Relaxed structures from a DFT study of NH3 adsorbed on β-Si3N4(0001) with 6.0 Cl and 6.0 NH per nm²

They can include metastable forms and reference structures, such as a clean host or a free molecule. Learned potentials proposed many of the starting structures, and made any amorphous part.

A slab (Cl9H30N61Si45), relaxed in r2SCAN+rVV10 with the first 60 atoms held:
145
Lattice="13.1581 0 0 -6.5791 11.3953 0 0 0 26" pbc="T T F"
H 10.907 0.976 5
H 6.859 1.361 5
H 1.971 1.461 5
H 4.328 4.775 5
H 0.28 5.159 5
H 8.55 5.26 5
H -2.251 8.573 5
H 6.859 8.957 5
H 1.971 9.058 5
H 4.546 1.866 5.36
H -0.657 2.727 5.36
H 9.268 3.005 5.359
H -2.033 5.664 5.36
H 5.922 6.525 5.36
H 2.689 6.803 5.359
H 4.546 9.463 5.36
H -0.657 10.323 5.36
H -3.89 10.602 5.359
N 8.772 0 6.197
Si 10.487 0.212 6.197
Si 7.731 1.379 6.197
Si 1.52 2.207 6.197
N -0.203 2.392 6.197
N 4.609 2.426 6.197
N 8.752 2.779 6.197
N 2.193 3.798 6.197
Si 3.908 4.011 6.197
Si 1.152 5.177 6.197
Si 8.099 6.006 6.197
N -1.97 6.225 6.197
N 6.376 6.191 6.197
N 2.173 6.577 6.197
N -4.386 7.597 6.197
Si -2.672 7.809 6.197
Si 7.731 8.975 6.197
Si 1.52 9.804 6.197
N -0.203 9.989 6.197
N 4.609 10.023 6.197
N -4.406 10.375 6.197
N 4.386 0 7.649
N 10.985 1.02 7.649
N 1.97 1.372 7.649
N 6.782 1.406 7.649
Si 5.059 1.591 7.649
Si -1.152 2.42 7.649
Si 9.251 3.586 7.649
N -2.193 3.799 7.649
N 4.406 4.818 7.649
N 0.203 5.205 7.649
N 8.549 5.171 7.649
Si -1.52 5.389 7.649
Si 5.427 6.218 7.649
Si 2.672 7.384 7.649
N 4.386 7.597 7.649
N -2.173 8.617 7.649
N 1.97 8.969 7.649
N 6.782 9.003 7.649
Si 5.059 9.188 7.649
Si -1.152 10.017 7.649
Si -3.908 11.183 7.649
N 8.773 0 9.105
Si 10.49 0.204 9.099
Si 7.737 1.384 9.097
Si 1.512 2.211 9.098
N -0.216 2.389 9.099
N 4.618 2.419 9.096
N 8.756 2.79 9.098
N 2.193 3.8 9.105
Si 3.91 4.004 9.099
Si 1.157 5.184 9.099
Si 8.09 6.008 9.099
N -1.962 6.216 9.099
N 6.363 6.187 9.099
N 2.176 6.589 9.099
N -4.387 7.596 9.105
Si -2.67 7.801 9.097
Si 7.735 8.981 9.099
Si 1.513 9.805 9.099
N -0.214 9.985 9.096
N 4.618 10.015 9.099
N -4.404 10.386 9.095
N 1.98 1.384 10.549
N 6.787 1.392 10.549
N -2.189 8.62 10.549
N 4.386 0 10.634
N 10.971 1.02 10.555
Si 5.071 1.584 10.551
Si -1.161 2.411 10.559
Si 9.248 3.599 10.559
N -2.193 3.799 10.649
N 4.393 4.819 10.553
N 0.21 5.193 10.555
N 8.555 5.182 10.555
Si -1.507 5.386 10.559
Si 5.417 6.211 10.56
Si 2.67 7.397 10.56
N 4.386 7.597 10.643
N 1.977 8.98 10.553
N 6.788 8.992 10.553
Si 5.07 9.183 10.56
Si -1.164 10.01 10.551
Si -3.908 11.197 10.551
N -0.142 2.393 11.923
N 4.572 2.467 11.916
N 8.722 2.725 11.923
N 6.431 6.202 11.929
N -2.001 6.278 11.923
N 2.155 6.524 11.929
N -0.151 10 11.916
N 4.571 10.065 11.929
N -4.423 10.324 11.916
Si 10.464 0.211 11.995
Si 7.736 1.357 11.991
Si 1.537 2.223 11.991
Si 3.89 4.008 11.994
Si 1.164 5.158 11.995
Si 8.109 6.026 11.995
Si -2.694 7.816 11.991
Si 7.742 8.962 11.993
Si 1.526 9.821 11.993
N 8.77 -0.001 12.06
N 2.194 3.797 12.06
N -4.386 7.599 12.06
H 4.579 1.94 12.78
H -0.598 2.661 12.786
H 9.185 2.984 12.786
H -2.005 5.749 12.786
H 5.973 6.495 12.785
H 2.638 6.773 12.785
H 4.543 9.521 12.785
H -0.609 10.255 12.781
H -3.97 10.592 12.78
Cl 10.967 1.093 13.8
Cl 2.044 1.347 13.797
Cl 6.723 1.356 13.797
Cl 4.404 4.86 13.796
Cl 8.622 5.149 13.8
Cl 0.149 5.152 13.8
Cl -2.189 8.694 13.797
Cl 2.004 8.951 13.797
Cl 6.748 8.982 13.797
N 4.381 7.606 15.627
H 3.59 7.106 16.017
H 5.212 7.181 16.024
H 4.336 8.548 16

A slab (Cl9H30N61Si45), relaxed in r2SCAN+rVV10 with the first 60 atoms held:
145
Lattice="13.1581 0 0 -6.5791 11.3953 0 0 0 26" pbc="T T F"
H 10.907 0.976 5
H 6.859 1.361 5
H 1.971 1.461 5
H 4.328 4.775 5
H 0.28 5.159 5
H 8.55 5.26 5
H -2.251 8.573 5
H 6.859 8.957 5
H 1.971 9.058 5
H 4.546 1.866 5.36
H -0.657 2.727 5.36
H 9.268 3.005 5.359
H -2.033 5.664 5.36
H 5.922 6.525 5.36
H 2.689 6.803 5.359
H 4.546 9.463 5.36
H -0.657 10.323 5.36
H -3.89 10.602 5.359
N 8.772 0 6.197
Si 10.487 0.212 6.197
Si 7.731 1.379 6.197
Si 1.52 2.207 6.197
N -0.203 2.392 6.197
N 4.609 2.426 6.197
N 8.752 2.779 6.197
N 2.193 3.798 6.197
Si 3.908 4.011 6.197
Si 1.152 5.177 6.197
Si 8.099 6.006 6.197
N -1.97 6.225 6.197
N 6.376 6.191 6.197
N 2.173 6.577 6.197
N -4.386 7.597 6.197
Si -2.672 7.809 6.197
Si 7.731 8.975 6.197
Si 1.52 9.804 6.197
N -0.203 9.989 6.197
N 4.609 10.023 6.197
N -4.406 10.375 6.197
N 4.386 0 7.649
N 10.985 1.02 7.649
N 1.97 1.372 7.649
N 6.782 1.406 7.649
Si 5.059 1.591 7.649
Si -1.152 2.42 7.649
Si 9.251 3.586 7.649
N -2.193 3.799 7.649
N 4.406 4.818 7.649
N 0.203 5.205 7.649
N 8.549 5.171 7.649
Si -1.52 5.389 7.649
Si 5.427 6.218 7.649
Si 2.672 7.384 7.649
N 4.386 7.597 7.649
N -2.173 8.617 7.649
N 1.97 8.969 7.649
N 6.782 9.003 7.649
Si 5.059 9.188 7.649
Si -1.152 10.017 7.649
Si -3.908 11.183 7.649
N 8.771 -0.001 9.105
Si 10.488 0.204 9.098
Si 7.735 1.384 9.099
Si 1.513 2.208 9.099
N -0.214 2.388 9.096
N 4.618 2.418 9.099
N 8.754 2.789 9.095
N 2.194 3.798 9.105
Si 3.91 4.002 9.099
Si 1.158 5.182 9.098
Si 8.091 6.009 9.098
N -1.962 6.218 9.095
N 6.363 6.188 9.099
N 2.177 6.589 9.099
N -4.386 7.598 9.105
Si -2.669 7.803 9.099
Si 7.736 8.982 9.099
Si 1.511 9.806 9.099
N -0.216 9.985 9.099
N 4.617 10.014 9.099
N -4.403 10.388 9.099
N 10.969 1.023 10.549
N 0.208 5.19 10.549
N 8.559 5.182 10.549
N 4.386 0 10.643
N 1.977 1.383 10.553
N 6.788 1.395 10.553
Si 5.07 1.586 10.56
Si -1.163 2.413 10.551
Si 9.251 3.599 10.551
N -2.193 3.798 10.634
N 4.392 4.818 10.555
Si -1.508 5.383 10.551
Si 5.418 6.209 10.559
Si 2.668 7.397 10.559
N 4.386 7.597 10.649
N -2.186 8.618 10.553
N 1.976 8.981 10.555
N 6.789 8.992 10.555
Si 5.072 9.184 10.559
Si -1.162 10.009 10.56
Si -3.909 11.195 10.56
N -0.15 2.403 11.916
N 4.571 2.468 11.929
N 8.735 2.727 11.916
N 6.437 6.191 11.923
N -2.007 6.265 11.916
N 2.143 6.524 11.923
N -0.148 10.001 11.929
N 4.578 10.076 11.923
N -4.423 10.322 11.929
Si 10.465 0.219 11.991
Si 7.742 1.365 11.993
Si 1.526 2.224 11.993
Si 3.885 4.01 11.995
Si 1.157 5.155 11.991
Si 8.116 6.021 11.991
Si -2.689 7.806 11.993
Si 7.743 8.956 11.995
Si 1.53 9.824 11.995
N 8.772 0.002 12.06
N 2.191 3.798 12.06
N -4.385 7.596 12.06
H 4.545 1.926 12.785
H -0.609 2.66 12.78
H 9.187 2.996 12.78
H -1.999 5.739 12.78
H 5.981 6.46 12.786
H 2.604 6.784 12.786
H 4.573 9.547 12.786
H -0.606 10.295 12.785
H -3.941 10.571 12.785
Cl 10.97 1.097 13.797
Cl 2.007 1.353 13.796
Cl 6.748 1.385 13.796
Cl 4.387 4.892 13.8
Cl 8.623 5.145 13.797
Cl 0.144 5.153 13.797
Cl -2.175 8.656 13.797
Cl 2.043 8.948 13.8
Cl 6.728 8.95 13.8
N -2.191 11.385 15.623
H 4.35 0.922 16.02
H -2.981 10.878 16.006
H -1.358 10.946 16

A slab (Cl9H30N61Si45), relaxed in r2SCAN+rVV10 with the first 60 atoms held:
145
Lattice="13.1581 0 0 -6.5791 11.3953 0 0 0 26" pbc="T T F"
H 10.907 0.976 5
H 6.859 1.361 5
H 1.971 1.461 5
H 4.328 4.775 5
H 0.28 5.159 5
H 8.55 5.26 5
H -2.251 8.573 5
H 6.859 8.957 5
H 1.971 9.058 5
H 4.546 1.866 5.36
H -0.657 2.727 5.36
H 9.268 3.005 5.359
H -2.033 5.664 5.36
H 5.922 6.525 5.36
H 2.689 6.803 5.359
H 4.546 9.463 5.36
H -0.657 10.323 5.36
H -3.89 10.602 5.359
N 8.772 0 6.197
Si 10.487 0.212 6.197
Si 7.731 1.379 6.197
Si 1.52 2.207 6.197
N -0.203 2.392 6.197
N 4.609 2.426 6.197
N 8.752 2.779 6.197
N 2.193 3.798 6.197
Si 3.908 4.011 6.197
Si 1.152 5.177 6.197
Si 8.099 6.006 6.197
N -1.97 6.225 6.197
N 6.376 6.191 6.197
N 2.173 6.577 6.197
N -4.386 7.597 6.197
Si -2.672 7.809 6.197
Si 7.731 8.975 6.197
Si 1.52 9.804 6.197
N -0.203 9.989 6.197
N 4.609 10.023 6.197
N -4.406 10.375 6.197
N 4.386 0 7.649
N 10.985 1.02 7.649
N 1.97 1.372 7.649
N 6.782 1.406 7.649
Si 5.059 1.591 7.649
Si -1.152 2.42 7.649
Si 9.251 3.586 7.649
N -2.193 3.799 7.649
N 4.406 4.818 7.649
N 0.203 5.205 7.649
N 8.549 5.171 7.649
Si -1.52 5.389 7.649
Si 5.427 6.218 7.649
Si 2.672 7.384 7.649
N 4.386 7.597 7.649
N -2.173 8.617 7.649
N 1.97 8.969 7.649
N 6.782 9.003 7.649
Si 5.059 9.188 7.649
Si -1.152 10.017 7.649
Si -3.908 11.183 7.649
N 8.772 0 9.104
Si 10.488 0.205 9.098
Si 7.735 1.384 9.099
Si 1.513 2.209 9.098
N -0.214 2.39 9.096
N 4.618 2.418 9.1
N 8.755 2.79 9.097
N 2.193 3.798 9.106
Si 3.91 4.003 9.098
Si 1.157 5.182 9.098
Si 8.091 6.008 9.098
N -1.961 6.218 9.097
N 6.364 6.186 9.098
N 2.177 6.587 9.098
N -4.386 7.597 9.105
Si -2.669 7.803 9.099
Si 7.736 8.981 9.098
Si 1.512 9.806 9.098
N -0.214 9.985 9.098
N 4.618 10.015 9.098
N -4.404 10.387 9.098
N 10.97 1.026 10.549
N 4.387 0 10.648
N 1.981 1.383 10.551
N 6.787 1.391 10.552
Si 5.071 1.587 10.562
Si -1.162 2.415 10.554
Si 9.248 3.597 10.556
N -2.194 3.801 10.643
N 4.39 4.822 10.552
N 0.207 5.188 10.55
N 8.56 5.182 10.55
Si -1.51 5.387 10.556
Si 5.419 6.211 10.558
Si 2.67 7.395 10.557
N 4.386 7.596 10.649
N -2.189 8.622 10.551
N 1.982 8.98 10.55
N 6.787 8.986 10.551
Si 5.07 9.184 10.557
Si -1.159 10.01 10.558
Si -3.909 11.194 10.558
N -0.146 2.399 11.918
N 4.576 2.476 11.93
N 8.727 2.724 11.92
N 6.437 6.19 11.923
N -2.001 6.278 11.922
N 2.142 6.522 11.921
N -0.141 9.989 11.923
N 4.582 10.078 11.922
N -4.434 10.321 11.923
Si 10.466 0.22 11.99
Si 7.737 1.357 11.996
Si 1.531 2.221 11.993
Si 3.884 4.013 11.991
Si 1.155 5.154 11.992
Si 8.117 6.021 11.992
Si -2.692 7.817 11.994
Si 7.737 8.953 11.992
Si 1.538 9.82 11.992
N 8.775 -0.001 12.056
N 2.191 3.797 12.063
N -4.386 7.596 12.061
H 4.584 1.954 12.799
H -0.604 2.655 12.783
H 9.182 2.99 12.784
H -2.003 5.749 12.785
H 5.985 6.474 12.782
H 2.594 6.791 12.786
H 4.577 9.55 12.785
H -0.593 10.274 12.783
H -3.969 10.579 12.784
Cl 10.969 1.099 13.796
Cl 2.025 1.343 13.793
Cl 6.723 1.35 13.787
Cl 4.386 4.904 13.797
Cl 8.626 5.146 13.797
Cl 0.145 5.152 13.798
Cl -2.191 8.697 13.796
Cl 2.053 8.945 13.795
Cl 6.723 8.946 13.797
H 4.08 2.794 15.671
N 4.407 1.923 16.074
H 3.654 1.579 16.659
H 5.169 2.165 16.697
